Relaxed structures from a DFT study of interstitial H in HfO2 (P21/c)

They can include metastable forms and reference structures, such as a clean host or a free molecule. Learned potentials proposed many of the starting structures, and made any amorphous part.

A periodic cell (HHf48O96, charge +1), relaxed in HSE06:
145
Lattice="-4.2463 10.3485 -5.2284 4.2463 10.3485 5.2284 11.134 -5.1742 -5.2284" pbc="T T T"
Hf 7.785 7.543 -8.915
O 6.211 6.422 -7.955
O 6.688 3.906 -7.728
O 6.687 9.091 -7.731
O 3.404 6.889 -7.056
O 8.522 1.719 -7.038
O 8.522 6.884 -7.036
Hf 5.113 2.797 -6.752
Hf -0.011 7.985 -6.768
Hf 5.117 7.98 -6.76
Hf 7.34 0.214 -6.32
Hf 2.237 5.392 -6.329
Hf 7.33 5.386 -6.314
Hf 2.215 10.563 -6.313
Hf 7.339 10.563 -6.321
O 9.075 -0.873 -6.097
O 3.936 4.301 -6.029
O 9.048 4.292 -6.032
O -1.19 9.482 -6.032
O 3.929 9.468 -6.026
O 9.059 9.479 -6.03
O 10.895 1.328 -5.352
O 10.895 -3.849 -5.335
O 5.764 1.329 -5.339
O 0.641 6.504 -5.343
O 5.763 6.51 -5.343
O 10.871 6.488 -5.327
O 0.639 11.68 -5.337
O 5.77 11.681 -5.346
O 10.912 11.673 -5.335
O 6.241 3.841 -5.112
O 1.119 9.014 -5.119
O 6.249 9.02 -5.114
O 8.081 0.862 -4.442
O 8.07 6.039 -4.425
O 2.957 6.062 -4.438
O -2.173 11.217 -4.424
O 2.959 11.227 -4.432
O 8.084 11.226 -4.432
Hf 9.803 -0.209 -4.152
Hf 9.768 4.922 -4.146
Hf 4.676 4.966 -4.139
Hf -0.449 10.137 -4.14
Hf 4.68 10.141 -4.146
Hf 9.79 10.141 -4.147
Hf 9.799 15.296 -4.134
Hf 6.888 2.362 -3.702
Hf 12.024 2.373 -3.699
Hf 6.898 7.549 -3.701
Hf 11.864 7.496 -3.699
Hf 1.8 7.573 -3.695
Hf 1.775 12.722 -3.701
Hf 6.902 12.723 -3.705
Hf 12.031 12.716 -3.693
O 8.626 -1.713 -3.435
O 8.607 3.439 -3.416
O 3.481 3.479 -3.404
O -1.626 8.621 -3.427
O 8.627 8.629 -3.412
O 3.498 8.654 -3.4
O -1.637 13.813 -3.408
O 3.493 13.815 -3.423
O 8.618 13.807 -3.41
O 10.453 1.249 -2.737
O 5.316 1.258 -2.725
O 5.326 6.435 -2.726
O 10.406 6.402 -2.719
O 0.221 6.458 -2.735
O 0.201 11.61 -2.719
O 5.329 11.611 -2.73
O 10.456 11.591 -2.722
O 5.33 16.785 -2.727
O 5.808 -1.251 -2.508
O 0.615 3.935 -2.509
O 5.801 3.917 -2.499
O 10.925 3.911 -2.5
O 0.684 9.107 -2.5
O 5.809 9.099 -2.496
O 10.944 9.071 -2.508
O 0.68 14.271 -2.495
O 5.814 14.274 -2.51
O 2.5 1.722 -1.811
O 7.64 1.703 -1.821
O 12.771 1.711 -1.816
O 2.525 6.888 -1.814
O 7.631 6.894 -1.806
O 12.749 6.898 -1.835
O 2.523 12.065 -1.819
O 7.64 12.061 -1.814
O 2.512 17.239 -1.796
Hf 4.246 13.16 -1.553
Hf -0.878 2.762 -1.469
Hf 4.232 2.805 -1.521
Hf 9.355 2.798 -1.525
Hf -0.891 7.98 -1.531
Hf 4.242 7.979 -1.52
Hf 9.335 7.982 -1.509
Hf -0.901 13.153 -1.534
Hf 1.343 0.205 -1.082
Hf 1.336 5.395 -1.088
Hf 6.457 5.387 -1.084
Hf 11.59 5.379 -1.077
Hf 1.338 10.571 -1.087
Hf 6.452 10.573 -1.084
Hf 1.34 15.725 -1.084
O 3.039 4.296 -0.794
O 8.177 4.302 -0.804
O 13.306 4.297 -0.795
O 3.041 9.472 -0.784
O 8.166 9.48 -0.794
O 3.073 14.661 -0.806
O 4.888 6.508 -0.109
O 10.017 6.509 -0.112
O 4.87 11.7 -0.106
O 0.235 3.83 0.117
O 5.359 3.845 0.115
O 10.493 3.845 0.112
O 0.236 9.018 0.113
O 5.36 9.022 0.121
O 10.486 9.022 0.107
O 0.228 14.169 0.117
O 5.381 14.202 0.111
O 0.24 19.362 0.117
O 12.335 6.05 0.795
O 2.073 6.052 0.796
O 7.203 6.052 0.803
O 7.195 11.231 0.802
O 2.088 11.282 0.795
O 2.072 16.335 0.845
Hf 3.867 15.401 1.045
Hf 3.791 4.964 1.088
Hf 8.922 4.967 1.082
Hf 3.791 10.118 1.091
Hf 8.918 10.139 1.089
H 3.038 12.892 1.181
Hf 6.019 7.543 1.533
Hf 11.149 7.551 1.521
Hf 6.032 12.728 1.531
O 2.677 13.657 1.664
O 2.6 8.648 1.824
O 7.732 8.641 1.819
O 4.448 6.433 2.504
O 4.425 11.621 2.497
O 4.922 9.099 2.729
Hf 3.355 7.971 3.705

A periodic cell (HHf48O96, charge -1), relaxed in HSE06:
145
Lattice="-4.2463 10.3485 -5.2284 4.2463 10.3485 5.2284 11.134 -5.1742 -5.2284" pbc="T T T"
Hf 7.779 7.548 -8.93
O 6.204 6.433 -7.954
O 6.697 3.916 -7.726
O 6.699 9.102 -7.72
O 8.523 1.695 -7.042
O 8.525 6.882 -7.045
O 3.334 7.051 -6.899
Hf 5.122 2.807 -6.764
Hf -0.021 7.987 -6.731
Hf 5.118 8.008 -6.733
Hf 2.222 5.392 -6.427
Hf 7.335 0.199 -6.301
Hf 7.337 5.392 -6.316
Hf 2.216 10.564 -6.321
Hf 7.34 10.572 -6.309
O 3.943 4.32 -6.066
O 9.046 -0.9 -6.013
O 9.052 4.292 -6.021
O -1.207 9.494 -6.003
O 3.97 9.543 -6.03
O 9.048 9.465 -6.015
O 10.942 -3.838 -5.364
O 5.774 1.327 -5.346
O 10.892 1.329 -5.34
O 0.636 6.505 -5.329
O 5.776 6.512 -5.34
O 10.893 6.503 -5.346
O 0.644 11.684 -5.349
O 5.775 11.693 -5.332
O 10.889 11.681 -5.341
O 6.24 3.843 -5.117
O 1.124 9.024 -5.104
O 6.253 9.023 -5.099
O 8.083 0.877 -4.424
O 2.951 6.031 -4.443
O 8.091 6.057 -4.433
O -2.161 11.238 -4.422
O 2.951 11.223 -4.42
O 8.089 11.231 -4.429
Hf 4.658 4.972 -4.155
Hf 9.814 15.316 -4.168
Hf 9.784 -0.235 -4.127
Hf 9.801 4.959 -4.139
Hf -0.454 10.136 -4.136
Hf 4.671 10.14 -4.13
Hf 9.797 10.129 -4.135
Hf 6.897 2.378 -3.699
Hf 12.019 2.367 -3.701
Hf 1.783 7.524 -3.721
Hf 6.906 7.545 -3.689
Hf 12.038 7.545 -3.721
Hf 1.776 12.727 -3.706
Hf 6.897 12.725 -3.694
Hf 12.028 12.716 -3.699
O 8.614 -1.709 -3.376
O 3.497 3.464 -3.424
O 8.613 3.475 -3.403
O -1.642 8.638 -3.405
O 3.499 8.626 -3.425
O 8.619 8.642 -3.392
O -1.645 13.823 -3.407
O 3.467 13.822 -3.41
O 8.618 13.833 -3.423
H 6.94 15.828 -3.147
O 5.333 1.264 -2.734
O 10.449 1.256 -2.724
O 0.201 6.428 -2.723
O 5.337 6.427 -2.73
O 10.463 6.434 -2.725
O 0.19 11.607 -2.73
O 5.332 11.58 -2.721
O 10.455 11.601 -2.729
O 5.107 16.855 -2.678
O 5.788 -1.242 -2.488
O 0.677 3.916 -2.496
O 5.81 3.921 -2.497
O 10.934 3.918 -2.503
O 0.674 9.085 -2.499
O 5.812 9.077 -2.49
O 10.938 9.085 -2.493
O 5.723 14.174 -2.47
O 0.67 14.27 -2.5
O 12.814 6.845 -1.91
O 2.526 1.713 -1.829
O 7.639 1.73 -1.81
O 12.777 1.697 -1.827
O 2.523 6.87 -1.829
O 7.662 6.871 -1.812
O 2.499 12.043 -1.829
O 7.657 12.055 -1.822
O 2.462 17.277 -1.784
Hf -0.895 2.798 -1.537
Hf 4.239 2.805 -1.535
Hf 9.362 2.814 -1.516
Hf -0.897 7.97 -1.527
Hf 4.236 7.967 -1.531
Hf 9.378 7.968 -1.505
Hf 4.202 13.137 -1.509
Hf -0.896 13.153 -1.53
Hf 1.345 0.223 -1.096
Hf 1.328 5.388 -1.087
Hf 6.478 5.384 -1.072
Hf 11.617 5.405 -1.098
Hf 1.326 10.552 -1.098
Hf 6.47 10.56 -1.083
Hf 1.328 15.746 -1.085
O 3.042 4.29 -0.799
O 8.192 4.298 -0.77
O 13.3 4.267 -0.8
O 3.045 9.458 -0.807
O 8.176 9.453 -0.788
O 3.031 14.647 -0.796
O 4.891 6.5 -0.119
O 10.045 6.465 -0.094
O 4.89 11.664 -0.119
O 0.232 3.847 0.121
O 5.36 3.846 0.111
O 10.523 3.845 0.121
O 0.233 9.015 0.115
O 5.36 9.013 0.115
O 10.485 8.976 0.129
O 0.229 14.196 0.111
O 5.355 14.183 0.112
O 0.244 19.368 0.112
O 12.547 6.244 0.604
O 2.08 6.058 0.788
O 7.211 6.057 0.805
O 2.088 11.233 0.762
O 7.218 11.235 0.784
O 2.075 16.4 0.801
Hf 3.792 4.961 1.081
Hf 8.969 4.972 1.129
Hf 3.793 10.129 1.08
Hf 8.938 10.108 1.097
Hf 3.809 15.315 1.076
Hf 6.029 7.546 1.534
Hf 6.026 12.72 1.511
Hf 11.175 7.409 1.603
O 2.597 8.643 1.813
O 7.694 8.684 1.841
O 2.609 13.827 1.81
O 4.435 6.429 2.49
O 4.457 11.609 2.48
O 4.908 9.102 2.726
Hf 3.359 7.972 3.693

A periodic cell (HHf48O96, charge +1), relaxed in DD-r2SCAN (22% exact exchange):
145
Lattice="-4.2408 10.328 -5.2028 4.2408 10.328 5.2028 11.0645 -5.164 -5.2028" pbc="T T T"
Hf 7.72 7.531 -8.872
O 6.151 6.408 -7.91
O 6.64 3.901 -7.695
O 6.638 9.076 -7.698
O 8.445 1.737 -6.985
O 3.352 6.897 -7.002
O 8.445 6.892 -6.983
Hf 5.07 2.788 -6.718
Hf -0.029 7.966 -6.733
Hf 5.075 7.961 -6.726
Hf 7.285 0.211 -6.289
Hf 2.205 5.378 -6.298
Hf 7.274 5.372 -6.283
Hf 2.184 10.539 -6.282
Hf 7.284 10.538 -6.289
O 9.027 -0.852 -6.085
O 3.915 4.313 -6.018
O 9.002 4.306 -6.021
O -1.186 9.485 -6.021
O 3.908 9.47 -6.015
O 9.013 9.481 -6.019
O 10.82 -3.839 -5.302
O 5.714 1.328 -5.307
O 10.82 1.328 -5.32
O 0.617 6.495 -5.311
O 5.714 6.499 -5.311
O 10.795 6.478 -5.296
O 0.615 11.659 -5.305
O 5.721 11.66 -5.314
O 10.838 11.652 -5.303
O 6.202 3.831 -5.092
O 1.106 8.995 -5.098
O 6.21 9 -5.094
O 8.015 0.84 -4.402
O 2.915 6.028 -4.397
O 8.003 6.006 -4.384
O -2.189 11.174 -4.383
O 2.917 11.184 -4.391
O 8.017 11.181 -4.39
Hf 9.745 -0.205 -4.13
Hf 9.71 4.917 -4.125
Hf 4.643 4.96 -4.118
Hf -0.457 10.12 -4.119
Hf 4.647 10.124 -4.125
Hf 9.733 10.123 -4.125
Hf 9.741 15.269 -4.113
Hf 6.843 2.361 -3.684
Hf 11.953 2.371 -3.681
Hf 6.853 7.537 -3.683
Hf 11.797 7.485 -3.681
Hf 1.779 7.56 -3.677
Hf 1.754 12.7 -3.683
Hf 6.857 12.701 -3.686
Hf 11.96 12.694 -3.675
O 8.589 -1.731 -3.437
O 8.571 3.411 -3.418
O 3.469 3.45 -3.406
O -1.612 8.582 -3.429
O 3.486 8.614 -3.402
O 8.591 8.59 -3.414
O -1.624 13.764 -3.409
O 3.481 13.767 -3.424
O 8.581 13.758 -3.412
O 10.388 1.245 -2.717
O 5.276 1.254 -2.706
O 0.206 6.442 -2.716
O 5.286 6.419 -2.707
O 10.344 6.389 -2.7
O 0.186 11.585 -2.7
O 5.289 11.586 -2.71
O 10.39 11.567 -2.703
O 5.29 16.749 -2.708
O 5.778 -1.247 -2.5
O 0.611 3.927 -2.502
O 5.773 3.911 -2.491
O 10.871 3.906 -2.493
O 0.679 9.09 -2.493
O 5.78 9.084 -2.489
O 10.888 9.057 -2.5
O 0.676 14.244 -2.488
O 5.785 14.248 -2.502
O 2.467 1.741 -1.783
O 7.583 1.722 -1.793
O 12.689 1.729 -1.787
O 2.494 6.894 -1.786
O 7.574 6.902 -1.778
O 12.671 6.903 -1.81
O 2.492 12.062 -1.791
O 7.582 12.059 -1.785
O 2.48 17.225 -1.767
Hf -0.877 2.755 -1.461
Hf 4.209 2.796 -1.512
Hf 9.307 2.789 -1.517
Hf -0.89 7.961 -1.522
Hf 4.218 7.959 -1.513
Hf 9.287 7.963 -1.5
Hf -0.899 13.123 -1.526
Hf 4.223 13.132 -1.546
Hf 1.331 0.202 -1.077
Hf 1.324 5.38 -1.082
Hf 6.421 5.373 -1.079
Hf 11.529 5.366 -1.072
Hf 1.327 10.546 -1.082
Hf 6.415 10.549 -1.079
Hf 1.328 15.69 -1.078
O 3.037 4.308 -0.809
O 8.15 4.314 -0.819
O 13.254 4.31 -0.809
O 3.039 9.473 -0.799
O 8.138 9.483 -0.809
O 3.068 14.651 -0.818
O 4.857 6.497 -0.103
O 9.962 6.499 -0.106
O 4.837 11.68 -0.099
O 0.24 3.822 0.111
O 5.34 3.836 0.11
O 10.449 3.835 0.106
O 0.242 8.999 0.109
O 5.341 9.002 0.115
O 10.442 9.003 0.103
O 0.235 14.138 0.111
O 5.359 14.171 0.106
O 0.246 19.321 0.112
O 2.05 6.019 0.812
O 7.156 6.019 0.818
O 12.263 6.018 0.809
O 2.066 11.237 0.809
O 7.147 11.187 0.817
O 2.049 16.281 0.862
Hf 3.849 15.371 1.044
Hf 3.777 4.958 1.084
Hf 8.884 4.961 1.077
Hf 3.778 10.099 1.086
Hf 8.879 10.122 1.084
H 3.046 12.86 1.164
Hf 5.993 7.531 1.526
Hf 11.098 7.54 1.514
Hf 6.006 12.706 1.524
O 2.678 13.618 1.641
O 2.607 8.609 1.797
O 7.715 8.602 1.792
O 4.427 6.417 2.498
O 4.404 11.595 2.49
O 4.912 9.082 2.711
Hf 3.351 7.952 3.689

A periodic cell (HHf48O96, charge -1), relaxed in DD-r2SCAN (22% exact exchange):
145
Lattice="-4.2408 10.328 -5.2028 4.2408 10.328 5.2028 11.0645 -5.164 -5.2028" pbc="T T T"
Hf 7.713 7.535 -8.886
O 6.141 6.419 -7.908
O 6.649 3.91 -7.693
O 6.652 9.085 -7.685
O 8.449 1.708 -6.99
O 8.448 6.887 -6.992
O 3.275 7.073 -6.825
Hf 5.08 2.798 -6.728
Hf -0.037 7.965 -6.7
Hf 5.074 7.99 -6.693
Hf 2.197 5.379 -6.39
Hf 7.28 0.193 -6.269
Hf 7.281 5.377 -6.285
Hf 2.188 10.538 -6.289
Hf 7.284 10.548 -6.277
O 8.996 -0.885 -5.996
O 3.925 4.331 -6.048
O 9.005 4.302 -6.01
O -1.201 9.493 -5.993
O 8.999 9.465 -6.002
O 3.954 9.554 -6.017
O 10.871 -3.829 -5.334
O 5.725 1.325 -5.313
O 10.816 1.327 -5.308
O 0.612 6.496 -5.298
O 5.728 6.5 -5.306
O 10.818 6.492 -5.315
O 0.619 11.661 -5.317
O 5.727 11.676 -5.298
O 10.815 11.659 -5.309
O 6.205 3.832 -5.096
O 1.112 9.004 -5.085
O 6.215 9.004 -5.077
O 8.019 0.855 -4.384
O 2.911 5.995 -4.394
O 8.026 6.024 -4.392
O -2.177 11.192 -4.382
O 2.907 11.177 -4.377
O 8.023 11.191 -4.387
Hf 9.728 -0.232 -4.104
Hf 4.627 4.963 -4.131
Hf 9.744 4.951 -4.119
Hf -0.461 10.116 -4.116
Hf 4.638 10.125 -4.108
Hf 9.739 10.112 -4.113
Hf 9.756 15.291 -4.148
Hf 6.853 2.374 -3.681
Hf 11.949 2.365 -3.683
Hf 1.764 7.512 -3.704
Hf 6.863 7.533 -3.67
Hf 11.968 7.533 -3.706
Hf 1.75 12.701 -3.688
Hf 6.851 12.706 -3.674
Hf 11.957 12.693 -3.682
O 8.573 -1.719 -3.365
O 3.487 3.433 -3.424
O 8.576 3.447 -3.405
O -1.629 8.599 -3.407
O 3.49 8.588 -3.428
O 8.584 8.604 -3.391
O -1.633 13.774 -3.408
O 3.45 13.77 -3.415
O 8.58 13.789 -3.422
H 6.96 15.805 -3.075
O 5.295 1.257 -2.714
O 10.384 1.252 -2.704
O 0.187 6.412 -2.705
O 5.298 6.412 -2.709
O 10.398 6.419 -2.707
O 0.174 11.579 -2.711
O 5.292 11.558 -2.701
O 10.39 11.575 -2.709
O 5.082 16.809 -2.666
O 5.76 -1.24 -2.481
O 0.674 3.909 -2.49
O 5.78 3.916 -2.49
O 10.88 3.912 -2.496
O 0.671 9.067 -2.493
O 5.784 9.063 -2.481
O 10.886 9.068 -2.485
O 0.665 14.242 -2.493
O 5.69 14.153 -2.468
O 12.736 6.847 -1.894
O 2.495 1.729 -1.801
O 7.582 1.748 -1.781
O 12.696 1.712 -1.801
O 2.491 6.879 -1.8
O 7.606 6.878 -1.782
O 2.465 12.042 -1.801
O 7.6 12.053 -1.793
O 2.434 17.259 -1.76
Hf -0.892 2.787 -1.531
Hf 4.216 2.794 -1.527
Hf 9.314 2.805 -1.508
Hf -0.895 7.949 -1.52
Hf 4.212 7.948 -1.523
Hf 9.333 7.946 -1.494
Hf -0.896 13.124 -1.521
Hf 4.182 13.107 -1.503
Hf 1.335 0.218 -1.091
Hf 1.317 5.374 -1.082
Hf 6.438 5.371 -1.069
Hf 11.555 5.394 -1.095
Hf 1.315 10.528 -1.094
Hf 6.436 10.536 -1.077
Hf 1.318 15.71 -1.081
O 3.039 4.301 -0.813
O 8.16 4.309 -0.787
O 13.245 4.275 -0.812
O 3.044 9.462 -0.823
O 8.152 9.455 -0.803
O 3.031 14.638 -0.813
O 4.859 6.49 -0.113
O 9.993 6.451 -0.083
O 4.861 11.643 -0.113
O 0.238 3.837 0.116
O 5.339 3.836 0.106
O 10.477 3.842 0.119
O 0.24 8.994 0.108
O 5.341 8.993 0.11
O 10.444 8.954 0.127
O 0.235 14.167 0.105
O 5.338 14.153 0.104
O 0.249 19.328 0.107
O 12.487 6.232 0.598
O 2.058 6.025 0.802
O 7.16 6.023 0.819
O 2.066 11.189 0.773
O 7.172 11.191 0.799
O 2.055 16.347 0.813
Hf 3.778 4.953 1.076
Hf 8.915 4.96 1.12
Hf 3.779 10.113 1.075
Hf 8.901 10.09 1.093
Hf 3.798 15.288 1.069
Hf 6 7.535 1.526
Hf 6.001 12.697 1.503
Hf 11.131 7.397 1.605
O 2.604 8.606 1.786
O 7.677 8.643 1.813
O 2.617 13.78 1.78
O 4.416 6.412 2.484
O 4.438 11.582 2.473
O 4.899 9.083 2.708
Hf 3.355 7.952 3.677

A periodic cell (HHf48O96, charge +1), relaxed in r2SCAN:
145
Lattice="-4.2421 10.3633 -5.2226 4.2421 10.3633 5.2226 11.0983 -5.1817 -5.2226" pbc="T T T"
Hf 7.75 7.552 -8.907
O 6.174 6.429 -7.942
O 6.671 3.914 -7.722
O 6.669 9.107 -7.725
O 8.478 1.743 -7.01
O 3.373 6.921 -7.026
O 8.477 6.915 -7.008
Hf -0.017 7.998 -6.757
Hf 5.099 7.993 -6.75
Hf 5.095 2.802 -6.742
Hf 7.311 0.216 -6.315
Hf 2.219 5.401 -6.323
Hf 7.299 5.396 -6.309
Hf 2.198 10.58 -6.308
Hf 7.309 10.58 -6.315
O 9.055 -0.856 -6.109
O 3.931 4.328 -6.043
O 9.03 4.32 -6.045
O -1.181 9.517 -6.046
O 3.925 9.503 -6.04
O 9.04 9.513 -6.044
O 10.85 -3.852 -5.325
O 5.733 1.333 -5.33
O 10.85 1.333 -5.342
O 0.623 6.517 -5.332
O 5.732 6.522 -5.333
O 10.824 6.5 -5.32
O 0.621 11.7 -5.328
O 5.739 11.7 -5.336
O 10.868 11.693 -5.326
O 6.228 3.844 -5.109
O 1.12 9.024 -5.116
O 6.236 9.03 -5.111
O 8.043 0.843 -4.417
O 2.931 6.049 -4.412
O 8.03 6.027 -4.399
O -2.185 11.213 -4.398
O 2.933 11.222 -4.406
O 8.044 11.22 -4.405
Hf 9.775 -0.211 -4.144
Hf 9.741 4.929 -4.139
Hf 4.663 4.972 -4.132
Hf -0.45 10.15 -4.133
Hf 4.666 10.154 -4.139
Hf 9.763 10.153 -4.14
Hf 9.772 15.316 -4.127
Hf 6.863 2.363 -3.7
Hf 11.984 2.375 -3.697
Hf 11.826 7.506 -3.697
Hf 1.788 7.581 -3.692
Hf 6.872 7.558 -3.699
Hf 1.763 12.739 -3.699
Hf 6.877 12.74 -3.702
Hf 11.992 12.733 -3.691
O 8.612 -1.736 -3.451
O 8.594 3.423 -3.433
O 3.482 3.463 -3.421
O -1.613 8.613 -3.443
O 3.498 8.644 -3.417
O 8.613 8.621 -3.429
O -1.625 13.812 -3.424
O 3.493 13.814 -3.439
O 8.605 13.805 -3.427
O 10.413 1.248 -2.729
O 5.289 1.257 -2.719
O 5.299 6.441 -2.72
O 10.367 6.409 -2.713
O 0.207 6.465 -2.728
O 0.187 11.624 -2.713
O 5.302 11.625 -2.723
O 10.415 11.606 -2.716
O 5.302 16.806 -2.72
O 5.799 -1.25 -2.507
O 0.62 3.942 -2.509
O 5.794 3.925 -2.499
O 10.904 3.92 -2.5
O 0.689 9.122 -2.5
O 5.801 9.115 -2.496
O 10.921 9.088 -2.508
O 0.685 14.294 -2.496
O 5.806 14.298 -2.51
O 2.479 1.747 -1.788
O 7.606 1.727 -1.798
O 12.723 1.734 -1.792
O 2.504 6.918 -1.791
O 7.597 6.925 -1.783
O 12.705 6.926 -1.814
O 2.502 12.103 -1.795
O 7.605 12.1 -1.79
O 2.491 17.283 -1.772
Hf -0.875 2.769 -1.467
Hf 4.223 2.811 -1.516
Hf 9.332 2.804 -1.521
Hf -0.888 7.994 -1.526
Hf 4.232 7.992 -1.516
Hf 9.312 7.996 -1.505
Hf -0.897 13.173 -1.53
Hf 4.237 13.182 -1.549
Hf 1.335 0.208 -1.083
Hf 1.328 5.404 -1.088
Hf 6.436 5.396 -1.085
Hf 11.556 5.389 -1.078
Hf 1.33 10.588 -1.088
Hf 6.43 10.59 -1.084
Hf 1.332 15.749 -1.084
O 3.044 4.323 -0.814
O 8.168 4.329 -0.824
O 13.284 4.324 -0.814
O 3.046 9.506 -0.804
O 8.156 9.514 -0.814
O 3.075 14.701 -0.824
O 4.865 6.52 -0.105
O 9.981 6.522 -0.109
O 4.846 11.72 -0.102
O 0.245 3.835 0.114
O 5.355 3.848 0.113
O 10.476 3.847 0.109
O 0.246 9.029 0.111
O 5.357 9.032 0.119
O 10.469 9.033 0.105
O 0.238 14.186 0.113
O 5.375 14.218 0.109
O 0.25 19.387 0.114
O 2.056 6.04 0.817
O 7.173 6.04 0.823
O 12.291 6.038 0.815
O 7.165 11.226 0.822
O 2.069 11.274 0.815
O 2.054 16.337 0.867
Hf 3.859 15.421 1.05
Hf 3.786 4.97 1.09
Hf 8.904 4.973 1.083
Hf 3.786 10.13 1.092
Hf 8.9 10.151 1.09
H 3.048 12.901 1.166
Hf 6.003 7.552 1.53
Hf 11.119 7.56 1.518
Hf 6.017 12.745 1.528
O 2.678 13.666 1.648
O 2.608 8.639 1.802
O 7.727 8.632 1.797
O 4.43 6.439 2.505
O 4.408 11.633 2.498
O 4.923 9.114 2.724
Hf 3.354 7.984 3.704

A periodic cell (HHf48O96, charge -1), relaxed in r2SCAN:
145
Lattice="-4.2421 10.3633 -5.2226 4.2421 10.3633 5.2226 11.0983 -5.1817 -5.2226" pbc="T T T"
Hf 7.744 7.556 -8.922
O 6.166 6.44 -7.941
O 6.68 3.924 -7.72
O 6.683 9.117 -7.713
O 8.482 1.714 -7.015
O 8.481 6.911 -7.017
O 3.299 7.093 -6.853
Hf 5.105 2.812 -6.752
Hf -0.024 7.997 -6.723
Hf 5.099 8.022 -6.718
Hf 2.209 5.401 -6.416
Hf 7.305 0.199 -6.294
Hf 7.307 5.4 -6.311
Hf 2.201 10.58 -6.315
Hf 7.31 10.589 -6.303
O 3.941 4.345 -6.074
O 9.025 -0.888 -6.021
O 9.034 4.317 -6.034
O -1.196 9.526 -6.018
O 9.028 9.498 -6.027
O 3.97 9.585 -6.042
O 10.901 -3.84 -5.357
O 5.743 1.33 -5.336
O 10.846 1.332 -5.331
O 0.619 6.518 -5.32
O 5.746 6.523 -5.329
O 10.848 6.515 -5.338
O 0.626 11.702 -5.339
O 5.745 11.716 -5.321
O 10.845 11.7 -5.332
O 6.23 3.845 -5.113
O 1.127 9.034 -5.102
O 6.241 9.034 -5.095
O 8.046 0.858 -4.398
O 2.928 6.018 -4.411
O 8.053 6.044 -4.407
O -2.174 11.23 -4.397
O 2.924 11.216 -4.392
O 8.051 11.229 -4.403
Hf 9.787 15.337 -4.163
Hf 9.759 -0.237 -4.118
Hf 4.646 4.975 -4.145
Hf 9.774 4.963 -4.133
Hf -0.454 10.146 -4.13
Hf 9.769 10.142 -4.127
Hf 4.657 10.154 -4.122
Hf 6.873 2.378 -3.696
Hf 11.98 2.368 -3.699
Hf 1.772 7.533 -3.719
Hf 6.883 7.554 -3.686
Hf 12 7.554 -3.721
Hf 1.76 12.741 -3.704
Hf 6.871 12.744 -3.691
Hf 11.989 12.731 -3.697
O 8.597 -1.726 -3.381
O 3.498 3.446 -3.439
O 8.6 3.458 -3.42
O -1.629 8.629 -3.422
O 3.501 8.618 -3.442
O 8.607 8.633 -3.406
O -1.633 13.821 -3.423
O 3.463 13.818 -3.43
O 8.601 13.839 -3.436
H 6.969 15.861 -3.09
O 5.308 1.261 -2.727
O 10.409 1.255 -2.716
O 0.189 6.434 -2.717
O 5.312 6.434 -2.722
O 10.422 6.44 -2.719
O 0.175 11.618 -2.724
O 5.305 11.596 -2.714
O 10.415 11.614 -2.722
O 5.089 16.868 -2.677
O 5.781 -1.243 -2.487
O 0.683 3.923 -2.497
O 5.801 3.93 -2.498
O 10.913 3.926 -2.503
O 0.68 9.099 -2.5
O 5.805 9.094 -2.489
O 10.918 9.1 -2.492
O 5.711 14.2 -2.475
O 0.675 14.291 -2.5
O 12.769 6.874 -1.895
O 2.506 1.735 -1.807
O 12.73 1.718 -1.806
O 7.605 1.753 -1.787
O 2.502 6.902 -1.805
O 7.628 6.901 -1.787
O 2.475 12.083 -1.805
O 7.623 12.094 -1.799
O 2.444 17.319 -1.764
Hf -0.889 2.803 -1.535
Hf 4.23 2.809 -1.531
Hf 9.34 2.82 -1.511
Hf -0.893 7.982 -1.523
Hf 4.227 7.981 -1.526
Hf 9.358 7.979 -1.497
Hf -0.893 13.174 -1.525
Hf 4.194 13.157 -1.505
Hf 1.338 0.224 -1.098
Hf 1.321 5.397 -1.088
Hf 6.453 5.395 -1.075
Hf 11.582 5.417 -1.101
Hf 1.318 10.569 -1.099
Hf 6.451 10.577 -1.084
Hf 1.321 15.769 -1.086
O 3.046 4.316 -0.818
O 8.179 4.324 -0.791
O 13.276 4.291 -0.819
O 3.05 9.494 -0.828
O 8.17 9.487 -0.808
O 3.038 14.689 -0.818
O 4.867 6.513 -0.116
O 10.012 6.473 -0.085
O 4.869 11.684 -0.116
O 0.242 3.849 0.119
O 5.355 3.849 0.108
O 10.505 3.854 0.121
O 0.244 9.024 0.111
O 5.357 9.023 0.112
O 10.471 8.983 0.13
O 0.239 14.215 0.108
O 5.354 14.201 0.107
O 0.254 19.393 0.109
O 12.514 6.248 0.607
O 2.063 6.045 0.807
O 7.177 6.043 0.824
O 2.071 11.227 0.78
O 7.19 11.229 0.804
O 2.06 16.403 0.818
Hf 3.787 4.965 1.082
Hf 8.938 4.974 1.127
Hf 3.788 10.142 1.08
Hf 8.922 10.119 1.099
Hf 3.806 15.336 1.076
Hf 6.011 7.555 1.531
Hf 6.011 12.735 1.507
Hf 11.153 7.417 1.61
O 2.606 8.634 1.79
O 7.69 8.673 1.818
O 2.619 13.827 1.785
O 4.418 6.434 2.491
O 4.44 11.622 2.479
O 4.909 9.116 2.721
Hf 3.359 7.984 3.692
